Relaxed structures: C2/c Bi2Ti4O11(100) on I-4 ZnGa2Se4(001)

2 cells of Bi2Ti4O11(100) on 4 of ZnGa2Se4(001), with [010] along [110]; the film is strained by +4.7% and +2.9% in the plane and −2.2% along its normal. The learned potential PET-MAD placed the film on the substrate, for up to three pairs of terminations. DFT then relaxed up to 6 Å on each side of the interface, with the rest of the substrate held and the rest of the film rigid, and the same atoms of each slab alone.

The interface (24 Bi, 32 Ga, 132 O, 64 Se, 48 Ti and 16 Zn atoms), relaxed in r2SCAN+rVV10:
316
Lattice="5.5327 5.5327 0 -11.0653 11.0653 0 0 0 57.6" pbc="T T F"
Se -1.378 4.205 6.588
Se -4.153 6.859 6.589
Se -6.911 9.737 6.588
Se -9.686 12.392 6.589
Ga 2.783 5.561 6.672
Ga -2.75 11.094 6.672
Se 1.196 7.089 6.784
Se -1.2 9.527 6.785
Se -4.337 12.622 6.784
Se -6.733 15.06 6.785
Zn 2.554 2.568 8.203
Zn -2.559 2.982 8.209
Ga -0.213 5.385 8.186
Ga -5.312 5.685 8.193
Zn -2.978 8.1 8.203
Zn -8.092 8.514 8.209
Ga -5.745 10.917 8.186
Ga -10.845 11.218 8.193
Se 1.421 4.256 9.618
Se 4.109 6.813 9.614
Se -4.112 9.789 9.618
Se -1.423 12.346 9.614
Se -4.074 4.233 9.671
Se -1.457 6.838 9.659
Se -9.607 9.765 9.671
Se -6.99 12.371 9.659
Ga -0.001 2.767 10.923
Ga -5.533 8.299 10.923
Ga -0.002 8.298 10.916
Ga -5.534 13.83 10.916
Se -1.472 4.204 12.177
Se 4.061 4.204 12.177
Se -4.061 6.862 12.177
Se 1.472 6.862 12.177
Se -7.004 9.736 12.177
Se -1.471 9.736 12.177
Se -9.594 12.395 12.177
Se -4.061 12.395 12.177
Zn 0 0 13.626
Ga -2.766 2.766 13.626
Ga 2.766 2.766 13.626
Zn -5.533 5.533 13.626
Zn 0 5.533 13.626
Ga -8.299 8.299 13.626
Ga -2.766 8.299 13.626
Zn -5.533 11.065 13.626
Se -1.329 1.472 15.075
Se 1.329 4.061 15.075
Se -6.862 7.004 15.075
Se -1.329 7.004 15.075
Se -4.204 9.594 15.075
Se 1.329 9.594 15.075
Se -6.862 12.537 15.075
Se -4.204 15.127 15.075
Ga -2.766 5.533 16.345
Ga 2.766 5.533 16.345
Ga -8.299 11.065 16.345
Ga -2.766 11.065 16.345
Se 1.295 1.437 17.615
Se -1.295 4.096 17.615
Se -4.238 6.97 17.615
Se 1.295 6.97 17.615
Se -6.828 9.628 17.615
Se -1.295 9.628 17.615
Se -4.238 12.502 17.615
Se -6.827 15.161 17.615
Ga 0 0 19.064
Zn -2.766 2.766 19.064
Zn 2.766 2.766 19.064
Ga -5.533 5.533 19.064
Ga 0 5.533 19.064
Zn -8.299 8.299 19.064
Zn -2.766 8.299 19.064
Ga -5.533 11.065 19.064
Se -4.096 4.238 20.513
Se 1.437 4.238 20.513
Se -1.437 6.827 20.513
Se 4.096 6.827 20.513
Se -9.628 9.771 20.513
Se -4.096 9.771 20.513
Se -6.97 12.36 20.513
Se -1.437 12.36 20.513
Ga -0.003 2.767 21.814
Ga 0.069 8.219 21.779
Ga -5.539 8.312 21.78
Ga -5.587 13.904 21.799
Se -4.088 6.764 22.974
Se -1.499 9.594 23.002
Se -6.968 9.841 23
Se -3.993 12.533 23.018
Se -1.558 4.138 23.094
Se 4.053 4.246 23.115
Se -9.589 12.43 23.1
Se 1.343 6.742 23.174
Ga -2.747 8.098 24.435
Zn -0.102 11.021 24.392
Zn -5.542 11.253 24.381
Ga -8.32 8.498 24.49
Zn -0.129 0.222 24.591
Ga 2.65 2.901 24.603
Ga 2.834 8.074 24.555
Zn -0.006 5.191 24.672
Se -3.8 9.914 25.608
Se -6.735 7.184 25.786
Se 1.008 9.32 25.855
Se -6.736 12.664 25.946
Se -4.231 15.273 25.977
Se 4.059 6.948 26.149
Se 1.432 4.096 26.183
Se -1.635 6.735 26.164
Ga -3.47 5.486 27
Ga -8.089 11.074 27.029
O -7.113 9.649 27.821
Bi -5.014 8.851 27.896
Bi -2.192 10.938 27.912
O -4.359 11.003 28.213
O -4.423 5.793 28.519
O -2.515 8.811 28.6
O -8.485 11.778 28.724
O -5.267 14.226 29.055
O -2.732 12.573 29.647
Bi -7.871 9.368 29.81
Bi -4.864 12.261 29.875
O -5.773 9.283 29.992
Ti -4.744 5.792 30.332
O -0.988 10.306 30.262
O -10.673 11.438 30.302
Ti -8.923 12.595 30.268
O -7.87 14.245 30.268
Ti -6.111 15.275 30.288
Ti -2.172 8.63 30.351
O -3.687 7.423 30.53
O 0.838 2.756 31.107
O 3.569 5.556 31.131
O -3.347 9.87 31.217
O -3.787 4.667 31.315
O -0.985 7.527 31.302
O -5.983 6.953 31.364
O -7.924 11.565 31.414
Ti -0.688 1.468 31.55
Ti 2.1 4.3 31.558
Ti -4.838 8.584 31.619
Ti -1.975 11.39 31.586
O -5.285 14.429 31.632
O -1.877 2.807 32.219
O 0.873 5.557 32.198
O -3.388 12.499 32.275
O -6.23 9.599 32.459
Ti -0.382 6.809 32.834
Ti -3.104 3.991 32.91
O -0.025 0.876 33.07
O 2.773 3.664 33.064
O -1.445 10.604 33.093
Ti -7.26 10.951 33.095
O -4.144 7.926 33.169
Ti -4.486 13.718 33.153
O -1.957 5.62 33.258
O 0.841 8.393 33.289
O -8.863 9.76 33.375
O -6.081 12.501 33.379
O -4.34 5.236 34.145
O -1.533 7.979 34.139
O -8.484 12.162 34.203
Ti -3.066 6.864 34.33
Ti -0.3 9.631 34.33
Ti -10.113 10.897 34.329
Ti -7.346 13.663 34.329
O -5.701 14.911 34.273
Bi -0.116 3.174 34.807
Bi 2.65 5.94 34.807
Bi -6.373 7.989 34.817
Bi -3.607 10.755 34.817
O -2.301 3.17 34.885
O 0.465 5.936 34.885
O -6.372 10.174 34.893
O -3.606 12.94 34.893
O -0.061 1.113 35.591
O 2.705 3.879 35.591
O -4.306 7.925 35.593
O -1.539 10.691 35.593
O -2.46 6.279 36.106
O 0.306 9.046 36.106
O -9.475 10.335 36.106
O -6.709 13.102 36.106
O -0.395 4.029 36.794
O 2.371 6.795 36.794
O -7.221 8.275 36.802
O -4.454 11.041 36.802
Bi -3.155 3.453 36.87
Bi -0.389 6.219 36.87
Bi -6.64 11.038 36.884
Bi -3.874 13.804 36.884
Ti -3.696 7.345 37.368
Ti -0.93 10.112 37.368
Ti -10.483 11.611 37.365
Ti -7.717 14.377 37.365
O 1.679 2.054 37.475
O 4.445 4.82 37.475
O -5.254 6.198 37.479
O -2.487 8.964 37.479
O -0.71 1.688 38.321
O 2.056 4.454 38.321
O -4.88 8.591 38.327
O -2.113 11.357 38.327
Ti 0.489 3.264 38.641
Ti 3.255 6.031 38.641
O -2.656 6.381 38.627
Ti -6.42 7.413 38.644
O 0.111 9.147 38.627
Ti -3.654 10.179 38.644
O -9.581 10.512 38.63
O -6.814 13.279 38.63
O -0.682 4.575 39.403
O 2.085 7.341 39.403
O -7.775 8.541 39.408
O -5.009 11.307 39.408
O 1.135 2.607 40.194
O 3.901 5.374 40.194
Ti -2.016 5.7 40.179
O -5.792 6.737 40.199
Ti 0.75 8.467 40.179
O -3.026 9.503 40.199
Ti -8.922 9.854 40.181
Ti -6.155 12.62 40.181
O -3.569 4.525 40.494
O -0.803 7.292 40.494
O -7.736 11.431 40.499
O -4.97 14.197 40.499
O -3.194 6.918 41.351
O -0.428 9.684 41.351
O -10.124 11.066 41.351
O -7.358 13.833 41.351
Ti -4.741 5.773 41.458
Ti -1.975 8.539 41.458
Ti -9.021 12.572 41.457
Ti -6.255 15.338 41.457
Bi -1.791 2.082 41.935
Bi 0.976 4.849 41.935
Bi -5.282 9.664 41.944
Bi -2.515 12.43 41.944
O -1.209 4.844 42.012
O 1.557 7.611 42.012
O -8.047 9.082 42.021
O -5.281 11.849 42.021
O 1.03 2.788 42.719
O 3.796 5.554 42.719
O -5.98 6.833 42.72
O -3.214 9.6 42.72
O -4.135 5.188 43.234
O -1.369 7.954 43.234
O -8.383 12.01 43.234
O -5.617 14.777 43.234
O -2.07 2.937 43.921
O 0.697 5.703 43.921
O -6.129 9.95 43.93
O -3.363 12.716 43.93
Bi -2.064 5.127 43.998
Bi 0.703 7.894 43.998
Bi -8.315 9.946 44.012
Bi -5.549 12.712 44.012
Ti 1.673 2.22 44.493
Ti 4.44 4.986 44.493
Ti -5.371 6.254 44.496
Ti -2.604 9.02 44.496
O 0.004 0.963 44.602
O 2.77 3.729 44.602
O -4.162 7.872 44.607
O -1.396 10.639 44.607
O 0.386 3.357 45.415
O 3.152 6.124 45.415
O -6.478 7.434 45.611
O -3.712 10.201 45.611
Ti -1.202 2.154 45.691
Ti 1.564 4.92 45.691
O -4.257 5.206 45.68
O -1.491 7.972 45.68
O -8.478 12.198 45.775
O -5.712 14.964 45.775
Ti -5.304 9.041 46.034
Ti -2.538 11.807 46.034
O -2.26 3.42 46.466
O 0.506 6.187 46.466
O -6.595 10.277 46.652
O -3.828 13.043 46.652
O -0.462 1.425 47.225
O 2.304 4.192 47.225
Ti -3.612 4.512 47.197
Ti -0.846 7.278 47.197
Ti -7.81 11.564 47.282
Ti -5.044 14.331 47.282
O -2.356 6.055 47.48
O 0.41 8.821 47.48
O -4.654 8.377 47.566
O -1.887 11.144 47.566
O -9.321 10.301 47.747
O -6.555 13.068 47.747
O -4.714 5.655 48.356
O -1.948 8.422 48.356
Ti 0.349 0.555 48.546
Ti 3.115 3.321 48.546
Ti -3.521 7.182 48.475
Ti -0.755 9.949 48.475
O -8.941 12.697 48.588
O -6.175 15.463 48.588
O -2.832 3.622 49.037
O -0.065 6.388 49.037
Bi -0.624 3.663 49.202
Bi 2.142 6.429 49.202
O -0.456 1.571 49.846
O 2.31 4.338 49.846
O -3.095 6.853 50.21
O -0.329 9.619 50.21
Bi -3.796 4.01 50.89
Bi -1.029 6.777 50.89
O -1.158 4.652 50.999
O 1.608 7.418 50.999

The strained slab of C2/c Bi2Ti4O11(100) alone (24 Bi, 132 O and 48 Ti atoms), relaxed in r2SCAN+rVV10:
204
Lattice="5.5327 5.5327 0 -11.0653 11.0653 0 0 0 38.4" pbc="T T F"
O -5.869 7.066 7.636
O -3.105 9.832 7.635
Bi -3.239 7.71 7.708
Bi -0.474 10.476 7.707
O -3.95 4.862 8.398
O -1.182 7.633 8.399
O -6.539 10.109 8.795
O -3.773 12.876 8.794
Bi -6.391 8.034 9.444
Bi -3.625 10.8 9.444
O -4.185 8.072 9.568
O -1.419 10.837 9.568
O -9.147 10.079 10.015
O -6.381 12.845 10.015
Ti -3.513 4.533 10.132
Ti -0.747 7.3 10.132
Ti -7.366 11.156 10.069
Ti -4.599 13.923 10.069
O -2.32 6.054 10.256
O 0.447 8.82 10.258
O -8.753 12.461 10.86
O -5.986 15.228 10.86
O -2.374 3.321 11.025
O 0.392 6.087 11.024
O -4.675 5.654 11.13
O -1.909 8.42 11.131
Ti -10.261 11.208 11.317
Ti -7.494 13.974 11.317
Ti -3.415 7.2 11.414
Ti -0.648 9.967 11.414
O -6.576 10.312 11.417
O -3.81 13.078 11.417
O -0.43 1.421 11.939
O 2.336 4.188 11.939
O -4.778 8.309 12.121
O -2.012 11.076 12.12
Ti -1.719 2.657 12.556
Ti 1.047 5.423 12.555
O -9.601 10.58 12.83
O -6.835 13.346 12.83
O -2.791 6.511 12.943
O -0.025 9.279 12.944
Ti -5.819 9.562 12.938
Ti -3.053 12.329 12.938
O -0.541 4.251 13.01
O 2.226 7.018 13.009
O -7.4 8.363 13.201
O -4.633 11.129 13.201
O -2.905 3.835 13.896
O -0.139 6.602 13.896
Ti -1.628 5.474 14.117
Ti 1.139 8.241 14.117
Ti -8.674 9.507 14.116
O -7.036 10.783 14.059
Ti -5.908 12.273 14.116
O -4.27 13.55 14.059
Bi 1.323 1.784 14.594
Bi 4.089 4.55 14.594
Bi -4.935 6.599 14.604
Bi -2.168 9.365 14.604
O -0.863 1.78 14.672
O 1.904 4.546 14.672
O -4.934 8.784 14.68
O -2.167 11.55 14.68
O -2.867 6.535 15.38
O -0.101 9.301 15.38
O -9.688 10.788 15.378
O -6.922 13.555 15.378
O -1.022 4.889 15.894
O 1.745 7.656 15.894
O -8.036 8.945 15.893
O -5.27 11.712 15.893
O 1.044 2.639 16.581
O 3.81 5.405 16.581
O -5.782 6.885 16.589
O -3.016 9.651 16.589
Bi -1.717 2.062 16.657
Bi 1.049 4.829 16.657
Bi -5.202 9.648 16.671
Bi -2.436 12.414 16.671
Ti -2.257 5.955 17.155
Ti 0.509 8.722 17.155
Ti -9.045 10.22 17.152
Ti -6.279 12.987 17.152
O -3.815 4.808 17.266
O -1.049 7.574 17.266
O -7.948 11.729 17.262
O -5.182 14.496 17.262
O -3.441 7.201 18.114
O -0.675 9.967 18.114
O -10.337 11.363 18.108
O -7.571 14.13 18.108
O -1.217 4.991 18.414
Ti -4.981 6.023 18.431
O 1.549 7.757 18.414
Ti -2.215 8.789 18.431
O -8.142 9.122 18.418
O -5.376 11.889 18.418
Ti -9.138 12.94 18.428
Ti -6.372 15.706 18.428
O 0.757 3.185 19.19
O 3.523 5.951 19.19
O -6.337 7.151 19.195
O -3.571 9.917 19.195
Ti -0.578 4.31 19.966
O -4.354 5.347 19.986
Ti 2.189 7.077 19.966
O -1.587 8.113 19.986
Ti -7.483 8.463 19.968
Ti -4.717 11.23 19.968
O -8.492 12.283 19.981
O -5.726 15.049 19.981
O -2.131 3.135 20.281
O 0.636 5.901 20.281
O -6.298 10.041 20.286
O -3.531 12.807 20.286
O -1.756 5.528 21.137
O 1.011 8.294 21.137
O -8.685 9.677 21.137
O -5.919 12.443 21.137
Ti -3.303 4.383 21.245
Ti -0.536 7.149 21.245
Ti -7.582 11.182 21.244
Ti -4.816 13.948 21.244
Bi -0.352 0.692 21.722
Bi 2.414 3.459 21.722
Bi -3.843 8.273 21.731
Bi -1.077 11.04 21.731
O 0.229 3.454 21.799
O 2.995 6.221 21.799
O -6.608 7.692 21.808
O -3.842 10.458 21.808
O -4.542 5.443 22.507
O -1.776 8.21 22.507
O -8.597 12.463 22.506
O -5.83 15.229 22.506
O -2.696 3.798 23.021
O 0.07 6.564 23.021
O -6.945 10.62 23.021
O -4.179 13.386 23.021
O -0.631 1.547 23.708
O 2.135 4.313 23.708
O -4.691 8.56 23.717
O -1.924 11.326 23.717
Bi -0.625 3.737 23.785
Bi 2.141 6.504 23.785
Bi -6.877 8.556 23.799
Bi -4.11 11.322 23.799
Ti -3.932 4.864 24.283
Ti -1.166 7.63 24.283
Ti -7.953 11.895 24.28
Ti -5.187 14.662 24.28
O -2.724 6.482 24.394
O 0.043 9.249 24.394
O -9.623 10.638 24.389
O -6.856 13.404 24.389
O 1.824 1.967 25.202
O 4.59 4.734 25.202
O -5.039 6.044 25.398
O -2.273 8.811 25.398
Ti 0.236 0.763 25.478
Ti 3.002 3.53 25.478
O -2.819 3.816 25.468
O -0.052 6.582 25.468
O -7.04 10.808 25.562
O -4.273 13.575 25.562
Ti -3.866 7.651 25.821
Ti -1.1 10.417 25.821
O -0.822 2.03 26.253
O 1.944 4.797 26.253
O -5.156 8.887 26.439
O -2.39 11.653 26.439
Ti -2.174 3.122 26.984
Ti 0.593 5.888 26.984
O -10.089 11.101 27.012
O -7.323 13.867 27.012
Ti -6.372 10.174 27.07
Ti -3.605 12.941 27.07
O -0.918 4.665 27.267
O 1.849 7.431 27.267
O -3.215 6.987 27.353
O -0.449 9.754 27.353
O -7.883 8.911 27.534
O -5.116 11.678 27.534
O -3.275 4.265 28.143
O -0.509 7.032 28.143
Ti -2.083 5.792 28.262
Ti 0.683 8.559 28.262
Ti -9.278 10.23 28.333
Ti -6.511 12.996 28.333
O -7.503 11.307 28.375
O -4.737 14.073 28.375
O -1.393 2.232 28.824
O 1.373 4.998 28.824
Bi 0.815 2.273 28.989
Bi 3.581 5.039 28.989
O -10.083 11.247 29.633
O -7.317 14.013 29.633
O -1.657 5.463 29.997
O 1.11 8.229 29.997
Bi -2.357 2.62 30.677
Bi 0.409 5.387 30.677
O 0.281 3.262 30.786
O 3.047 6.028 30.786

The interface (24 Bi, 32 Ga, 132 O, 64 Se, 48 Ti and 16 Zn atoms), relaxed in r2SCAN+rVV10:
316
Lattice="5.5327 5.5327 0 -11.0653 11.0653 0 0 0 57.6" pbc="T T F"
Se -4.54 4.588 6.617
Se -10.072 10.121 6.617
Se 2.216 3.913 6.67
Se -3.317 9.446 6.67
Se -1.926 2.103 6.787
Se -0.997 6.466 6.762
Se -7.459 7.636 6.787
Se -6.529 11.999 6.762
Zn 0.11 1.184 7.282
Zn -5.422 6.717 7.282
Ga -1.083 8.781 7.294
Ga -6.615 14.313 7.294
Ga 2.524 5.883 7.929
Ga -3.009 11.416 7.929
Ga -2.643 5.353 8.098
Ga -8.175 10.885 8.098
Se -4.093 6.89 9.485
Se -9.625 12.423 9.485
Se -1.266 3.979 9.559
Se 4.04 4.359 9.569
Se 1.175 7.045 9.582
Se -6.799 9.511 9.559
Se -1.493 9.892 9.569
Se -4.358 12.577 9.582
Zn 2.789 2.804 10.995
Ga -0.041 5.501 10.96
Ga -5.482 5.553 10.99
Zn -2.744 8.337 10.995
Zn 2.745 8.27 10.975
Ga -5.574 11.033 10.96
Ga -11.015 11.085 10.99
Zn -2.788 13.803 10.975
Se -4.096 4.238 12.427
Se 1.437 4.238 12.427
Se -1.437 6.827 12.427
Se 4.096 6.827 12.427
Se -9.628 9.771 12.427
Se -4.096 9.771 12.427
Se -6.97 12.36 12.427
Se -1.437 12.36 12.427
Ga 0 2.766 13.697
Ga -5.533 8.299 13.697
Ga 0 8.299 13.697
Ga -5.533 13.832 13.697
Se -1.472 4.204 14.967
Se 4.061 4.204 14.967
Se -4.061 6.862 14.967
Se 1.472 6.862 14.967
Se -7.004 9.736 14.967
Se -1.471 9.736 14.967
Se -9.594 12.395 14.967
Se -4.061 12.395 14.967
Zn 0 0 16.416
Ga -2.766 2.766 16.416
Ga 2.766 2.766 16.416
Zn -5.533 5.533 16.416
Zn 0 5.533 16.416
Ga -8.299 8.299 16.416
Ga -2.766 8.299 16.416
Zn -5.533 11.065 16.416
Se -1.329 1.472 17.865
Se 1.329 4.061 17.865
Se -6.862 7.004 17.865
Se -1.329 7.004 17.865
Se -4.204 9.594 17.865
Se 1.329 9.594 17.865
Se -6.862 12.537 17.865
Se -4.204 15.127 17.865
Ga -2.766 5.533 19.135
Ga 2.766 5.533 19.135
Ga -8.299 11.065 19.135
Ga -2.766 11.065 19.135
Se 1.295 1.437 20.405
Se -1.295 4.096 20.405
Se -4.238 6.97 20.405
Se 1.295 6.97 20.405
Se -6.828 9.628 20.405
Se -1.295 9.628 20.405
Se -4.238 12.502 20.405
Se -6.827 15.161 20.405
Zn 2.741 2.785 21.836
Ga 0.01 5.524 21.848
Ga 0.015 11.049 21.828
Ga -5.549 11.082 21.842
Ga -0.029 0.036 21.89
Zn -2.695 2.706 21.889
Zn -2.748 8.274 21.852
Zn -2.839 13.892 21.867
Se 1.59 4.409 23.248
Se -7.107 12.236 23.243
Se -1.536 12.281 23.231
Se -4.027 4.283 23.259
Se -1.393 6.857 23.321
Se -4.166 9.692 23.294
Se -1.245 1.432 23.441
Se -4.267 15.231 23.384
Ga -5.698 8.251 24.47
Ga 0.193 8.251 24.519
Ga -5.841 13.783 24.59
Ga 0.289 2.981 24.688
Se -4.197 6.765 25.714
Se -1.489 9.696 25.732
Se -7.272 9.584 25.768
Se -4.334 12.211 25.754
Se 1.71 7.136 25.93
Se -1.297 4.222 26.026
Se 3.616 3.678 26.098
Se -9.076 13.027 26.116
Zn 0.075 5.845 26.994
Zn -5.57 10.583 27.131
Ga -2.776 13.374 27.114
Bi -2.765 8.088 27.571
O -3.817 9.99 27.821
Bi -0.065 10.783 27.812
Ga -2.096 2.464 27.888
O -6.752 7.144 27.994
O -3.239 4.078 28.588
O -0.448 6.8 28.586
O -3.716 13.604 28.702
O -6.493 10.229 28.931
O -1.536 10.25 29.547
O -4.248 8.214 29.776
Bi -6.417 8.22 29.876
Bi -3.595 10.382 29.889
O -9.024 10.261 30.249
O -6.257 12.935 30.174
Ti -4.564 14.058 30.205
Ti -3.361 4.292 30.301
Ti -0.568 7.022 30.308
Ti -7.327 11.294 30.296
O -2.279 5.958 30.414
O 0.548 8.65 30.479
O -4.732 5.615 30.985
O -5.867 15.334 31.032
O -8.621 12.593 31.077
O -2.232 3.246 31.316
O 0.498 5.915 31.293
O -1.879 8.284 31.269
Ti -0.567 9.85 31.444
O -3.639 13.093 31.416
Ti -3.34 7.094 31.478
O -6.481 10.322 31.527
Ti -10.168 11.288 31.507
Ti -7.387 14.063 31.498
O -0.285 1.47 32.209
O 2.501 4.231 32.213
O -1.968 11.056 32.194
O -4.752 8.268 32.311
Ti -1.616 2.63 32.872
Ti 1.154 5.384 32.873
O -9.502 10.632 32.999
Ti -2.977 12.323 33.005
O -6.71 13.392 32.978
O -2.832 6.379 33.064
O 0.054 9.292 33.065
Ti -5.729 9.534 33.115
O -0.438 4.223 33.286
O 2.301 6.984 33.252
O -7.344 8.38 33.325
O -4.573 11.15 33.313
O -2.83 3.813 34.105
O -0.107 6.624 34.063
O -6.976 10.803 34.197
O -4.209 13.57 34.156
Ti -1.583 5.481 34.268
Ti 1.183 8.248 34.268
Ti -8.629 9.514 34.266
Ti -5.863 12.28 34.266
Bi 1.367 1.791 34.745
Bi 4.134 4.557 34.745
O -0.818 1.786 34.822
O 1.949 4.553 34.822
Bi -4.89 6.606 34.754
O -4.889 8.79 34.83
Bi -2.123 9.372 34.754
O -2.122 11.557 34.83
O -2.822 6.542 35.53
O -0.056 9.308 35.53
O -9.643 10.795 35.528
O -6.877 13.561 35.528
O -0.977 4.896 36.044
O 1.79 7.662 36.044
O -7.991 8.952 36.043
O -5.225 11.719 36.043
O 1.089 2.645 36.731
O 3.855 5.412 36.731
O -5.737 6.892 36.739
O -2.971 9.658 36.739
Bi -1.672 2.069 36.808
Bi 1.095 4.836 36.808
Bi -5.157 9.654 36.822
Bi -2.391 12.421 36.822
Ti -2.212 5.962 37.306
Ti 0.554 8.728 37.306
Ti -9 10.227 37.303
Ti -6.234 12.994 37.303
O -3.77 4.814 37.417
O -1.004 7.581 37.417
O -7.903 11.736 37.412
O -5.137 14.502 37.412
O -3.396 7.208 38.264
O -0.63 9.974 38.264
O -10.292 11.37 38.258
O -7.526 14.136 38.258
O -1.172 4.997 38.564
Ti -4.936 6.03 38.582
O 1.594 7.764 38.564
Ti -2.17 8.796 38.582
O -8.097 9.129 38.568
O -5.331 11.896 38.568
Ti -9.093 12.946 38.579
Ti -6.327 15.713 38.579
O 0.802 3.192 39.34
O 3.568 5.958 39.34
O -6.292 7.158 39.346
O -3.525 9.924 39.346
Ti -0.532 4.317 40.117
O -4.309 5.354 40.137
Ti 2.234 7.083 40.117
O -1.542 8.12 40.137
Ti -7.438 8.47 40.118
Ti -4.672 11.237 40.118
O -8.447 12.289 40.132
O -5.681 15.056 40.132
O -2.086 3.142 40.432
O 0.681 5.908 40.432
O -6.253 10.048 40.437
O -3.486 12.814 40.437
O -1.711 5.535 41.288
O 1.056 8.301 41.288
O -8.64 9.683 41.288
O -5.874 12.45 41.288
Ti -3.258 4.39 41.395
Ti -0.491 7.156 41.395
Ti -7.537 11.188 41.394
Ti -4.771 13.955 41.394
Bi -0.307 0.699 41.873
O 0.274 3.461 41.95
Bi 2.459 3.465 41.873
O 3.04 6.227 41.95
Bi -3.798 8.28 41.882
Bi -1.032 11.046 41.882
O -6.564 7.699 41.958
O -3.797 10.465 41.958
O -4.497 5.45 42.658
O -1.73 8.216 42.658
O -8.552 12.47 42.656
O -5.785 15.236 42.656
O -2.651 3.804 43.172
O 0.115 6.571 43.172
O -6.9 10.627 43.171
O -4.134 13.393 43.171
O -0.586 1.554 43.859
Bi -0.58 3.744 43.936
O 2.18 4.32 43.859
Bi 2.186 6.51 43.936
Bi -6.832 8.563 43.949
O -4.646 8.566 43.867
Bi -4.065 11.329 43.949
O -1.879 11.333 43.867
Ti -3.887 4.87 44.434
Ti -1.121 7.637 44.434
Ti -7.908 11.902 44.43
Ti -5.142 14.668 44.43
O -2.679 6.489 44.544
O 0.088 9.255 44.544
O -9.578 10.645 44.54
O -6.811 13.411 44.54
O 1.869 1.974 45.353
O 4.635 4.74 45.353
O -4.994 6.051 45.549
O -2.228 8.818 45.549
Ti 0.281 0.77 45.629
Ti 3.047 3.537 45.629
O -2.774 3.822 45.618
O -0.007 6.589 45.618
O -6.995 10.815 45.712
O -4.228 13.581 45.712
Ti -3.821 7.658 45.971
Ti -1.054 10.424 45.971
O -0.777 2.037 46.403
O 1.989 4.803 46.403
O -5.111 8.894 46.59
O -2.345 11.66 46.59
Ti -2.129 3.128 47.134
Ti 0.638 5.895 47.134
Ti -6.327 10.181 47.22
O -10.044 11.107 47.163
Ti -3.56 12.947 47.22
O -7.278 13.874 47.163
O -0.873 4.672 47.417
O 1.894 7.438 47.417
O -3.17 6.994 47.503
O -0.404 9.761 47.503
O -7.838 8.918 47.685
O -5.071 11.684 47.685
O -3.23 4.272 48.294
O -0.464 7.038 48.294
Ti -2.038 5.799 48.413
Ti 0.728 8.566 48.413
Ti -9.233 10.237 48.483
O -7.458 11.314 48.526
Ti -6.466 13.003 48.483
O -4.692 14.08 48.526
O -1.348 2.238 48.974
O 1.418 5.005 48.974
Bi 0.859 2.28 49.14
Bi 3.626 5.046 49.14
O -10.038 11.254 49.783
O -7.272 14.02 49.783
O -1.612 5.469 50.148
O 1.155 8.236 50.148
Bi -2.312 2.627 50.827
Bi 0.454 5.394 50.827
O 0.326 3.268 50.937
O 3.092 6.035 50.937
